Relaxed structures from a DFT study of Co(cyclo[CCHCHCHCH])(CO)2 adsorbed on Si-terminated CoSi2(111)

They can include metastable forms and reference structures, such as a clean host or a free molecule. Learned potentials proposed many of the starting structures, and made any amorphous part.

A slab (C7Co49H4O2Si96), relaxed in rev-vdW-DF2 with the first 72 atoms held:
158
Lattice="13.1029 0 0 -6.5515 11.3475 0 0 0 27.5" pbc="T T F"
Si 4.368 0 6
Si 10.919 0 6
Si 1.092 1.891 6
Si 7.643 1.891 6
Si -2.184 3.783 6
Si 4.368 3.783 6
Si 1.092 5.674 6
Si 7.643 5.674 6
Si -2.184 7.565 6
Si 4.368 7.565 6
Si -5.46 9.456 6
Si 1.092 9.456 6
Co 2.184 0 6.772
Co 8.735 0 6.772
Co -1.092 1.891 6.772
Co 5.46 1.891 6.772
Co 2.184 3.783 6.772
Co 8.735 3.783 6.772
Co -1.092 5.674 6.772
Co 5.459 5.674 6.772
Co -4.368 7.565 6.772
Co 2.184 7.565 6.772
Co -1.092 9.456 6.772
Co 5.459 9.456 6.772
Si 0 0 7.544
Si 6.551 0 7.544
Si 3.276 1.891 7.544
Si 9.827 1.891 7.544
Si 0 3.783 7.544
Si 6.551 3.783 7.544
Si -3.276 5.674 7.544
Si 3.276 5.674 7.544
Si 0 7.565 7.544
Si 6.551 7.565 7.544
Si -3.276 9.456 7.544
Si 3.276 9.456 7.544
Si 2.184 0 9.088
Si 8.735 0 9.088
Si -1.092 1.891 9.088
Si 5.46 1.891 9.088
Si 2.184 3.783 9.088
Si 8.735 3.783 9.088
Si -1.092 5.674 9.088
Si 5.459 5.674 9.088
Si -4.368 7.565 9.088
Si 2.184 7.565 9.088
Si -1.092 9.456 9.088
Si 5.459 9.456 9.088
Co 0 0 9.861
Co 6.551 0 9.861
Co 3.276 1.891 9.861
Co 9.827 1.891 9.861
Co 0 3.783 9.861
Co 6.551 3.783 9.861
Co -3.276 5.674 9.861
Co 3.276 5.674 9.861
Co 0 7.565 9.861
Co 6.551 7.565 9.861
Co -3.276 9.456 9.861
Co 3.276 9.456 9.861
Si 4.368 0 10.633
Si 10.919 0 10.633
Si 1.092 1.891 10.633
Si 7.643 1.891 10.633
Si -2.184 3.783 10.633
Si 4.368 3.783 10.633
Si 1.092 5.674 10.633
Si 7.643 5.674 10.633
Si -2.184 7.565 10.633
Si 4.368 7.565 10.633
Si -5.46 9.456 10.633
Si 1.092 9.456 10.633
Si 0 0.001 12.173
Si 6.558 0.021 12.184
Si 3.239 1.898 12.191
Si 9.831 1.894 12.171
Si -0.013 3.779 12.174
Si 6.553 3.784 12.181
Si 3.281 5.678 12.181
Si 9.836 5.654 12.18
Si 6.569 7.543 12.187
Si -0.002 7.562 12.177
Si -3.274 9.466 12.177
Si 3.295 9.475 12.185
Co 4.367 0.015 12.927
Co 4.361 3.784 12.933
Co 1.097 5.668 12.917
Co -2.193 7.569 12.917
Co 4.38 7.567 12.928
Co -5.458 9.456 12.918
Co 1.093 9.457 12.917
Co 10.937 0.03 12.98
Co 1.045 1.894 12.983
Co 7.662 1.915 12.976
Co 10.916 3.76 12.985
Co 7.667 5.649 12.966
Si 2.178 0.003 13.705
Si 5.455 1.901 13.694
Si 2.17 3.781 13.729
Si -1.087 5.688 13.68
Si 5.471 5.666 13.708
Si -4.367 7.564 13.711
Si 2.193 7.564 13.696
Si 5.47 9.448 13.707
Si -1.093 9.467 13.693
Si 2.183 11.343 13.677
Si 12.001 1.886 13.818
Si 8.746 3.781 13.804
Si 4.357 0.015 15.238
Si -2.157 3.755 15.241
Si 4.312 3.787 15.237
Si 1.098 5.688 15.213
Si 4.373 7.543 15.239
Si -2.175 7.586 15.21
Si -5.441 9.431 15.207
Si 1.074 9.414 15.219
Si 1.045 1.899 15.303
Si 7.659 1.902 15.284
Si 7.675 5.659 15.279
Si 4.389 11.326 15.281
Co 2.168 11.281 15.949
Co 2.17 0.009 16.002
Co 5.468 1.919 15.989
Co 5.47 5.648 16.005
Co -1.078 5.689 15.952
Co 2.188 7.542 16.004
Co -4.375 7.583 16.029
Co 5.468 9.438 16.012
Co -1.109 9.46 15.997
Co 2.146 3.784 16.051
Co 8.82 3.752 16.224
Co 11.968 1.881 16.426
Si -0.021 11.336 16.631
Si 3.282 1.891 16.679
Si 6.547 3.799 16.668
Si 3.291 5.673 16.706
Si 6.544 7.548 16.688
Si 0.003 7.585 16.659
Si 3.278 9.415 16.671
Si -3.277 9.48 16.691
Si 6.609 11.224 16.681
Si 9.714 1.711 16.814
Si 0.042 3.902 16.785
Si -3.229 5.867 16.76
Co -2.212 4.095 17.622
C -0.853 1.656 18.138
C 9.261 3.285 18.248
C 7.883 3.86 18.388
H 7.786 4.931 18.604
C 9.18 1.94 18.83
C 7.098 2.871 19.136
C -1.632 4.645 19.167
H 10.033 1.433 19.285
O -0.678 1.507 19.284
C 7.845 1.741 19.338
H 6.073 3.029 19.468
H 7.511 0.842 19.855
O -1.291 5.05 20.195

A slab (C7Co49H4O2Si96), relaxed in rev-vdW-DF2 with the first 72 atoms held:
158
Lattice="13.1029 0 0 -6.5515 11.3475 0 0 0 27.5" pbc="T T F"
Si 4.368 0 6
Si 10.919 0 6
Si 1.092 1.891 6
Si 7.643 1.891 6
Si -2.184 3.783 6
Si 4.368 3.783 6
Si 1.092 5.674 6
Si 7.643 5.674 6
Si -2.184 7.565 6
Si 4.368 7.565 6
Si -5.46 9.456 6
Si 1.092 9.456 6
Co 2.184 0 6.772
Co 8.735 0 6.772
Co -1.092 1.891 6.772
Co 5.46 1.891 6.772
Co 2.184 3.783 6.772
Co 8.735 3.783 6.772
Co -1.092 5.674 6.772
Co 5.459 5.674 6.772
Co -4.368 7.565 6.772
Co 2.184 7.565 6.772
Co -1.092 9.456 6.772
Co 5.459 9.456 6.772
Si 0 0 7.544
Si 6.551 0 7.544
Si 3.276 1.891 7.544
Si 9.827 1.891 7.544
Si 0 3.783 7.544
Si 6.551 3.783 7.544
Si -3.276 5.674 7.544
Si 3.276 5.674 7.544
Si 0 7.565 7.544
Si 6.551 7.565 7.544
Si -3.276 9.456 7.544
Si 3.276 9.456 7.544
Si 2.184 0 9.088
Si 8.735 0 9.088
Si -1.092 1.891 9.088
Si 5.46 1.891 9.088
Si 2.184 3.783 9.088
Si 8.735 3.783 9.088
Si -1.092 5.674 9.088
Si 5.459 5.674 9.088
Si -4.368 7.565 9.088
Si 2.184 7.565 9.088
Si -1.092 9.456 9.088
Si 5.459 9.456 9.088
Co 0 0 9.861
Co 6.551 0 9.861
Co 3.276 1.891 9.861
Co 9.827 1.891 9.861
Co 0 3.783 9.861
Co 6.551 3.783 9.861
Co -3.276 5.674 9.861
Co 3.276 5.674 9.861
Co 0 7.565 9.861
Co 6.551 7.565 9.861
Co -3.276 9.456 9.861
Co 3.276 9.456 9.861
Si 4.368 0 10.633
Si 10.919 0 10.633
Si 1.092 1.891 10.633
Si 7.643 1.891 10.633
Si -2.184 3.783 10.633
Si 4.368 3.783 10.633
Si 1.092 5.674 10.633
Si 7.643 5.674 10.633
Si -2.184 7.565 10.633
Si 4.368 7.565 10.633
Si -5.46 9.456 10.633
Si 1.092 9.456 10.633
Si 3.277 1.888 12.185
Si 9.819 1.897 12.181
Si 0 3.783 12.182
Si 6.555 3.787 12.187
Si 3.288 5.671 12.183
Si 9.82 5.677 12.175
Si -0.005 7.562 12.185
Si 6.556 7.56 12.174
Si -3.282 9.447 12.182
Si 3.269 9.454 12.185
Si -0.008 11.338 12.184
Si 6.549 11.345 12.185
Co 10.91 0.01 12.932
Co 1.089 1.892 12.939
Co 7.634 1.885 12.929
Co 4.374 3.78 12.939
Co 10.915 3.784 12.94
Co 1.107 5.674 12.93
Co 4.371 7.563 12.941
Co 1.083 9.45 12.945
Co -2.191 11.334 12.944
Co 7.642 5.674 12.964
Co -2.187 7.565 12.956
Co 7.641 9.454 12.953
Si 2.182 -0.001 13.71
Si -1.089 1.889 13.709
Si 5.457 1.888 13.715
Si 2.191 3.781 13.713
Si 8.734 3.777 13.701
Si -1.088 5.672 13.675
Si 5.461 5.678 13.725
Si 2.183 7.567 13.708
Si 8.733 7.561 13.727
Si -1.102 9.452 13.734
Si 5.454 9.46 13.685
Si 2.176 11.344 13.713
Si 10.894 0.025 15.242
Si 7.635 1.881 15.239
Si 1.124 5.667 15.239
Si 4.37 0.01 15.26
Si 1.104 1.901 15.253
Si -2.173 3.765 15.255
Si 4.38 3.788 15.252
Si 7.664 5.661 15.293
Si -2.199 7.552 15.279
Si 4.362 7.573 15.255
Si -5.453 9.455 15.271
Si 1.065 9.468 15.259
Co -1.06 5.66 15.946
Co 2.196 0.005 16.008
Co 8.712 0.001 16.021
Co -1.084 1.896 16.015
Co 5.463 1.891 16.018
Co 2.205 3.783 16.02
Co 8.74 3.752 15.989
Co 5.467 5.678 16.027
Co 2.187 7.575 16.01
Co 8.72 7.56 16.017
Co 5.439 9.496 15.96
Co -1.135 9.457 16.05
Si 0.001 0.009 16.646
Si 0.009 7.561 16.628
Si 3.283 1.895 16.702
Si 9.83 1.879 16.697
Si 0.019 3.786 16.68
Si 6.557 3.772 16.679
Si -3.234 5.62 16.688
Si 3.279 5.684 16.697
Si 6.513 7.608 16.679
Si 3.268 9.471 16.671
Si -0.014 11.345 16.72
Si -3.341 9.433 16.79
C -3.429 6.245 18.441
C 6.726 8.091 18.559
Co -4.37 8.15 18.695
H -1.555 7.46 18.772
H 7.628 5.524 19.041
C -2.53 7.143 19.133
C -4.508 9.805 19.213
C 8.505 6.125 19.277
O 5.975 8.222 19.47
O -4.587 10.832 19.738
C -3.139 7.56 20.337
C 8.674 6.941 20.427
H -2.713 8.252 21.061
H 7.944 7.088 21.219

A slab (C7Co49H4O2Si96), relaxed in rev-vdW-DF2 with the first 72 atoms held:
158
Lattice="13.1029 0 0 -6.5515 11.3475 0 0 0 27.5" pbc="T T F"
Si 4.368 0 6
Si 10.919 0 6
Si 1.092 1.891 6
Si 7.643 1.891 6
Si -2.184 3.783 6
Si 4.368 3.783 6
Si 1.092 5.674 6
Si 7.643 5.674 6
Si -2.184 7.565 6
Si 4.368 7.565 6
Si -5.46 9.456 6
Si 1.092 9.456 6
Co 2.184 0 6.772
Co 8.735 0 6.772
Co -1.092 1.891 6.772
Co 5.46 1.891 6.772
Co 2.184 3.783 6.772
Co 8.735 3.783 6.772
Co -1.092 5.674 6.772
Co 5.459 5.674 6.772
Co -4.368 7.565 6.772
Co 2.184 7.565 6.772
Co -1.092 9.456 6.772
Co 5.459 9.456 6.772
Si 0 0 7.544
Si 6.551 0 7.544
Si 3.276 1.891 7.544
Si 9.827 1.891 7.544
Si 0 3.783 7.544
Si 6.551 3.783 7.544
Si -3.276 5.674 7.544
Si 3.276 5.674 7.544
Si 0 7.565 7.544
Si 6.551 7.565 7.544
Si -3.276 9.456 7.544
Si 3.276 9.456 7.544
Si 2.184 0 9.088
Si 8.735 0 9.088
Si -1.092 1.891 9.088
Si 5.46 1.891 9.088
Si 2.184 3.783 9.088
Si 8.735 3.783 9.088
Si -1.092 5.674 9.088
Si 5.459 5.674 9.088
Si -4.368 7.565 9.088
Si 2.184 7.565 9.088
Si -1.092 9.456 9.088
Si 5.459 9.456 9.088
Co 0 0 9.861
Co 6.551 0 9.861
Co 3.276 1.891 9.861
Co 9.827 1.891 9.861
Co 0 3.783 9.861
Co 6.551 3.783 9.861
Co -3.276 5.674 9.861
Co 3.276 5.674 9.861
Co 0 7.565 9.861
Co 6.551 7.565 9.861
Co -3.276 9.456 9.861
Co 3.276 9.456 9.861
Si 4.368 0 10.633
Si 10.919 0 10.633
Si 1.092 1.891 10.633
Si 7.643 1.891 10.633
Si -2.184 3.783 10.633
Si 4.368 3.783 10.633
Si 1.092 5.674 10.633
Si 7.643 5.674 10.633
Si -2.184 7.565 10.633
Si 4.368 7.565 10.633
Si -5.46 9.456 10.633
Si 1.092 9.456 10.633
Si 13.077 0.007 12.187
Si 3.275 1.889 12.181
Si 9.827 1.897 12.168
Si 6.568 3.748 12.192
Si 0.012 3.805 12.184
Si 3.278 5.674 12.182
Si 9.82 5.678 12.18
Si 0.026 7.595 12.19
Si 6.53 7.558 12.185
Si -3.276 9.454 12.175
Si 3.272 9.457 12.166
Si 0.014 11.335 12.175
Co 1.088 1.898 12.927
Co -2.183 3.789 12.919
Co 4.371 3.779 12.922
Co 7.632 5.668 12.928
Co -2.177 7.568 12.917
Co 7.641 9.455 12.915
Co -2.177 11.342 12.917
Co 10.881 0.011 12.978
Co 7.671 1.851 12.993
Co 1.109 5.699 12.952
Co 4.338 7.564 12.963
Co 1.125 9.475 13.016
Si 2.178 0.001 13.692
Si -1.09 1.904 13.703
Si 5.463 1.883 13.699
Si 2.188 3.787 13.714
Si 8.736 3.784 13.712
Si -1.083 5.685 13.696
Si 5.457 5.661 13.716
Si 8.73 7.562 13.695
Si -1.09 9.454 13.705
Si 5.459 9.459 13.66
Si 2.18 7.569 13.813
Si 2.189 11.346 13.803
Si 1.095 1.89 15.237
Si -2.183 3.801 15.21
Si 4.366 3.77 15.23
Si 7.634 5.674 15.241
Si -2.207 7.559 15.214
Si -5.44 9.453 15.223
Si -2.212 11.345 15.209
Si 10.895 0.035 15.288
Si 7.667 1.858 15.325
Si 1.115 5.688 15.269
Si 4.359 7.537 15.27
Si 1.122 9.49 15.329
Co 5.469 9.457 15.924
Co -1.095 1.9 16.002
Co 5.452 1.888 15.988
Co 2.177 3.774 16.02
Co 8.73 3.793 16.009
Co -1.096 5.658 15.992
Co 5.447 5.664 16.028
Co -4.365 7.563 16.002
Co -1.086 9.45 16
Co -4.362 11.342 15.998
Co 2.175 7.573 16.258
Si 0.02 -0.001 16.634
Co 8.719 0.043 16.569
Si -0.088 7.521 16.617
Si 3.372 9.458 16.649
Si 6.419 0.014 16.677
Si 3.28 1.884 16.698
Si 9.892 2.025 16.719
Si -0.007 3.779 16.694
Si 6.545 3.773 16.693
Si 3.287 5.6 16.713
Si -3.271 5.676 16.697
Si 6.566 7.57 16.655
Si -3.271 9.453 16.696
C 2.35 8.229 18.177
C 8.424 0.445 18.375
H 0.342 9.214 18.585
H 4.449 7.729 18.832
Co 2.963 10.184 18.77
C 1.327 8.94 18.958
C 3.478 8.156 19.079
O 7.916 1.172 19.162
C 4.309 11.176 19.276
O 11.744 0.431 19.712
C 3.152 8.799 20.318
C 1.797 9.238 20.259
H 1.244 9.748 21.043
H 3.828 8.913 21.163

A slab (C7Co49H4O2Si96), relaxed in rev-vdW-DF2 with the first 72 atoms held:
158
Lattice="13.1029 0 0 -6.5515 11.3475 0 0 0 27.5" pbc="T T F"
Si 4.368 0 6
Si 10.919 0 6
Si 1.092 1.891 6
Si 7.643 1.891 6
Si -2.184 3.783 6
Si 4.368 3.783 6
Si 1.092 5.674 6
Si 7.643 5.674 6
Si -2.184 7.565 6
Si 4.368 7.565 6
Si -5.46 9.456 6
Si 1.092 9.456 6
Co 2.184 0 6.772
Co 8.735 0 6.772
Co -1.092 1.891 6.772
Co 5.46 1.891 6.772
Co 2.184 3.783 6.772
Co 8.735 3.783 6.772
Co -1.092 5.674 6.772
Co 5.459 5.674 6.772
Co -4.368 7.565 6.772
Co 2.184 7.565 6.772
Co -1.092 9.456 6.772
Co 5.459 9.456 6.772
Si 0 0 7.544
Si 6.551 0 7.544
Si 3.276 1.891 7.544
Si 9.827 1.891 7.544
Si 0 3.783 7.544
Si 6.551 3.783 7.544
Si -3.276 5.674 7.544
Si 3.276 5.674 7.544
Si 0 7.565 7.544
Si 6.551 7.565 7.544
Si -3.276 9.456 7.544
Si 3.276 9.456 7.544
Si 2.184 0 9.088
Si 8.735 0 9.088
Si -1.092 1.891 9.088
Si 5.46 1.891 9.088
Si 2.184 3.783 9.088
Si 8.735 3.783 9.088
Si -1.092 5.674 9.088
Si 5.459 5.674 9.088
Si -4.368 7.565 9.088
Si 2.184 7.565 9.088
Si -1.092 9.456 9.088
Si 5.459 9.456 9.088
Co 0 0 9.861
Co 6.551 0 9.861
Co 3.276 1.891 9.861
Co 9.827 1.891 9.861
Co 0 3.783 9.861
Co 6.551 3.783 9.861
Co -3.276 5.674 9.861
Co 3.276 5.674 9.861
Co 0 7.565 9.861
Co 6.551 7.565 9.861
Co -3.276 9.456 9.861
Co 3.276 9.456 9.861
Si 4.368 0 10.633
Si 10.919 0 10.633
Si 1.092 1.891 10.633
Si 7.643 1.891 10.633
Si -2.184 3.783 10.633
Si 4.368 3.783 10.633
Si 1.092 5.674 10.633
Si 7.643 5.674 10.633
Si -2.184 7.565 10.633
Si 4.368 7.565 10.633
Si -5.46 9.456 10.633
Si 1.092 9.456 10.633
Si 6.531 0.019 12.179
Si 3.271 1.886 12.184
Si 9.837 1.87 12.194
Si -0.012 3.764 12.179
Si 6.547 3.779 12.185
Si 3.293 5.685 12.18
Si 9.826 5.666 12.187
Si -0.005 7.56 12.17
Si 6.563 7.564 12.168
Si -3.305 9.449 12.194
Si 3.283 9.461 12.177
Si 6.549 11.341 12.187
Co 1.09 1.889 12.935
Co 7.641 1.893 12.938
Co 4.361 3.78 12.941
Co 10.916 3.775 12.943
Co 1.082 5.647 12.91
Co 7.642 5.67 12.941
Co -2.179 7.558 12.937
Co 1.072 9.484 12.899
Co -2.199 11.339 12.939
Co 4.41 7.592 12.974
Co 7.607 9.453 12.994
Co 4.383 11.32 12.986
Si 2.176 7.571 13.574
Si -1.088 1.888 13.727
Si 5.457 1.881 13.718
Si 2.183 3.787 13.717
Si 8.74 3.773 13.711
Si -1.091 5.668 13.72
Si 5.459 5.671 13.702
Si 8.731 7.557 13.696
Si -1.106 9.451 13.713
Si -4.377 11.344 13.72
Si 2.181 11.345 13.714
Si 5.458 9.46 13.856
Si 1.121 1.931 15.239
Si 4.373 3.73 15.248
Si 1.093 5.678 15.222
Si -2.188 7.556 15.25
Si 1.049 9.466 15.194
Si 7.647 1.873 15.255
Si -2.174 3.812 15.262
Si 7.627 5.634 15.252
Si 4.419 7.595 15.308
Si 7.595 9.444 15.333
Si -2.183 11.312 15.26
Si 4.379 11.333 15.316
Co 2.198 7.586 15.769
Co 5.463 1.842 16.024
Co -1.083 1.927 16.023
Co 2.215 3.811 16.036
Co 8.735 3.769 16.013
Co 5.399 5.631 15.982
Co -1.062 5.715 16.037
Co 8.725 7.54 15.971
Co -1.084 9.402 16.029
Co -4.372 11.343 16.012
Co 2.189 11.328 16.016
Co 5.431 9.465 16.353
Si 0.041 0.108 16.654
Si 3.269 1.882 16.71
Si 9.825 1.88 16.693
Si 0.022 3.809 16.707
Si 6.545 3.756 16.675
Si -3.262 5.666 16.672
Si -3.275 9.44 16.668
Si 0.008 11.301 16.709
Si 3.156 5.802 16.792
Si 6.61 7.454 16.753
Si 3.094 9.379 16.776
Si 0.138 7.564 16.857
Co 2.134 7.639 18.263
C 6.079 9.095 18.41
C 4.651 9.294 18.459
C 6.33 7.652 18.701
H 6.823 9.84 18.698
C 4.001 7.994 18.76
H 4.232 10.251 18.797
C 5.009 7.077 18.967
H 4.865 6.018 19.188
C 1.787 6.207 19.242
C 1.435 8.961 19.183
H 7.222 7.362 19.265
O 1.003 9.795 19.857
O 1.558 5.332 19.962

A slab (C7Co49H4O2Si96), relaxed in rev-vdW-DF2 with the first 72 atoms held:
158
Lattice="13.1029 0 0 -6.5515 11.3475 0 0 0 27.5" pbc="T T F"
Si 4.368 0 6
Si 10.919 0 6
Si 1.092 1.891 6
Si 7.643 1.891 6
Si -2.184 3.783 6
Si 4.368 3.783 6
Si 1.092 5.674 6
Si 7.643 5.674 6
Si -2.184 7.565 6
Si 4.368 7.565 6
Si -5.46 9.456 6
Si 1.092 9.456 6
Co 2.184 0 6.772
Co 8.735 0 6.772
Co -1.092 1.891 6.772
Co 5.46 1.891 6.772
Co 2.184 3.783 6.772
Co 8.735 3.783 6.772
Co -1.092 5.674 6.772
Co 5.459 5.674 6.772
Co -4.368 7.565 6.772
Co 2.184 7.565 6.772
Co -1.092 9.456 6.772
Co 5.459 9.456 6.772
Si 0 0 7.544
Si 6.551 0 7.544
Si 3.276 1.891 7.544
Si 9.827 1.891 7.544
Si 0 3.783 7.544
Si 6.551 3.783 7.544
Si -3.276 5.674 7.544
Si 3.276 5.674 7.544
Si 0 7.565 7.544
Si 6.551 7.565 7.544
Si -3.276 9.456 7.544
Si 3.276 9.456 7.544
Si 2.184 0 9.088
Si 8.735 0 9.088
Si -1.092 1.891 9.088
Si 5.46 1.891 9.088
Si 2.184 3.783 9.088
Si 8.735 3.783 9.088
Si -1.092 5.674 9.088
Si 5.459 5.674 9.088
Si -4.368 7.565 9.088
Si 2.184 7.565 9.088
Si -1.092 9.456 9.088
Si 5.459 9.456 9.088
Co 0 0 9.861
Co 6.551 0 9.861
Co 3.276 1.891 9.861
Co 9.827 1.891 9.861
Co 0 3.783 9.861
Co 6.551 3.783 9.861
Co -3.276 5.674 9.861
Co 3.276 5.674 9.861
Co 0 7.565 9.861
Co 6.551 7.565 9.861
Co -3.276 9.456 9.861
Co 3.276 9.456 9.861
Si 4.368 0 10.633
Si 10.919 0 10.633
Si 1.092 1.891 10.633
Si 7.643 1.891 10.633
Si -2.184 3.783 10.633
Si 4.368 3.783 10.633
Si 1.092 5.674 10.633
Si 7.643 5.674 10.633
Si -2.184 7.565 10.633
Si 4.368 7.565 10.633
Si -5.46 9.456 10.633
Si 1.092 9.456 10.633
Si 6.551 0.003 12.178
Si 3.277 1.895 12.179
Si 9.845 1.861 12.191
Si 0.001 3.79 12.181
Si 6.569 3.801 12.184
Si -3.274 5.673 12.174
Si 3.291 5.7 12.185
Si -0.03 7.568 12.188
Si 6.552 7.568 12.173
Si -3.3 9.451 12.187
Si 3.268 9.461 12.172
Si 6.554 11.333 12.178
Co 1.083 1.895 12.92
Co 7.649 1.891 12.923
Co 4.374 3.789 12.92
Co 10.92 3.776 12.928
Co 1.096 5.683 12.918
Co 1.083 9.457 12.92
Co -2.182 11.343 12.92
Co 7.66 5.702 12.97
Co -2.218 7.568 12.973
Co 4.38 7.6 12.967
Co 7.623 9.438 12.997
Co 4.389 11.31 12.983
Si 2.19 0.014 13.678
Si 5.464 1.896 13.698
Si 12.014 1.879 13.72
Si 2.186 3.793 13.696
Si 8.742 3.776 13.69
Si -1.097 5.674 13.688
Si 5.463 5.678 13.691
Si 2.168 7.57 13.704
Si -1.106 9.453 13.716
Si 2.181 11.344 13.709
Si -4.368 7.57 13.813
Si 5.459 9.449 13.808
Si 4.369 0.017 15.221
Si 1.1 1.917 15.22
Si 7.647 1.883 15.236
Si 10.942 3.732 15.228
Si 4.359 3.774 15.226
Si 1.08 5.671 15.229
Si 1.046 9.456 15.212
Si 7.684 5.664 15.27
Si -2.227 7.559 15.301
Si 4.319 7.576 15.26
Si 7.619 9.458 15.268
Si 4.373 11.308 15.302
Co 2.173 0.019 15.948
Co 5.465 1.889 16.003
Co 12.019 1.865 16.037
Co 2.176 3.789 16.003
Co 8.745 3.772 15.982
Co -1.108 5.654 15.967
Co 5.436 5.666 15.974
Co 2.161 7.564 16.01
Co -1.099 9.464 16.025
Co 2.179 11.332 16.009
Co 8.68 7.635 16.261
Co 5.459 9.422 16.436
Si 3.288 1.914 16.65
Si 6.504 7.45 16.645
Si 6.553 0.009 16.701
Si 0.034 0.097 16.74
Si 9.815 1.886 16.678
Si -0.003 3.791 16.69
Si 6.552 3.78 16.667
Si 3.26 5.668 16.688
Si -0.019 7.549 16.666
Si 3.133 9.446 16.694
Si 9.882 5.565 16.765
Si -3.175 9.569 16.775
Co -5.24 9.733 17.728
C -3.735 6.701 18.126
C 5.179 9.386 18.17
C 7.993 7.179 18.331
H 7.213 6.41 18.481
C -5.015 10.926 18.958
H -1.833 7.285 19.149
C -2.909 7.426 19.052
C 8.055 8.293 19.295
O 4.954 9.338 19.315
C -3.673 8.343 19.743
O 1.745 0.346 19.801
H 7.223 8.499 19.971
H -3.299 9.041 20.492
